Relaxed point defects in Mn3FeSi4 (R3)

Each is one defect in a periodic cell, named by the atoms that it adds and removes. Nearby atoms may have rearranged, and its site needn't be the most stable one. Unless it was free, the lattice is the bulk crystal's, which may come from another functional.

Y in place of one Fe atom (Fe8Mn27Si36Y, net moment 61.1 μB), relaxed in r2SCAN:
72
Lattice="3.2105 -5.5607 7.794 -6.421 0 7.794 -3.2105 -5.5607 -7.794" pbc="T T T"
Si -3.21 -5.561 -6.047
Y -3.21 -5.561 -3.389
Mn -1.544 -7.556 -2.573
Mn -5.772 -6.006 -2.573
Mn -2.315 -3.12 -2.573
Si -4.013 -7.392 -1.594
Si -1.223 -5.34 -1.594
Si -4.395 -3.95 -1.594
Mn -2.276 -6.887 -0.045
Mn -4.826 -5.707 -0.045
Mn -2.529 -4.088 -0.045
Si -1.6 -9.042 0.749
Si -7.031 -5.215 0.749
Si -1.001 -2.425 0.749
Si -4.164 -8.025 0.804
Si -0.599 -5.154 0.804
Si -4.868 -3.503 0.804
Fe -6.388 -7.441 1.388
Fe 0.007 -7.373 1.388
Fe -3.25 -1.869 1.388
Si -3.21 -5.561 1.709
Mn -2.315 -10.587 2.598
Mn -4.774 -9.406 2.6
Mn -2.532 -7.802 2.572
Mn -5.49 -5.028 2.572
Mn 0.902 -4.992 2.6
Mn -1.609 -3.853 2.572
Mn -8.011 -3.823 2.598
Mn -5.759 -2.284 2.6
Mn 0.695 -2.272 2.598
Si -0.581 -8.738 3.241
Si -7.277 -6.249 3.241
Si -1.773 -1.695 3.241
Si -4.813 -7.205 3.324
Si -0.986 -6.126 3.324
Si -3.833 -3.351 3.324
Fe -3.21 -5.561 3.962
Si -3.147 -9.26 4.379
Si -6.446 -3.767 4.379
Si -0.039 -3.656 4.379
Mn -5.523 -8.735 5.16
Mn -1.609 -7.458 5.164
Mn -5.654 -5.999 5.164
Mn 0.695 -5.976 5.16
Mn -2.368 -3.225 5.164
Mn -4.803 -1.971 5.16
Si -4.861 -10.907 5.925
Si -3.802 -7.053 5.924
Si -1.622 -5.327 5.924
Si -4.207 -4.303 5.924
Si 2.244 -4.317 5.925
Si -7.015 -1.459 5.925
Fe -3.346 -9.245 6.657
Fe 0.048 -3.836 6.657
Fe -6.333 -3.601 6.657
Si -6.35 -7.45 6.949
Si -0.004 -7.335 6.949
Si -3.277 -1.897 6.949
Mn -5.715 -9.703 7.78
Mn -2.334 -6.89 7.786
Mn -4.8 -5.655 7.786
Mn 1.629 -5.659 7.78
Mn -2.497 -4.137 7.786
Mn -5.546 -1.32 7.78
Si -4.225 -7.995 8.555
Si -0.596 -5.222 8.555
Si -4.811 -3.465 8.555
Si -3.21 -5.561 9.56
Si -4.826 -7.164 11.11
Si -1.014 -6.159 11.11
Si -3.791 -3.36 11.11
Fe -3.21 -5.561 11.808
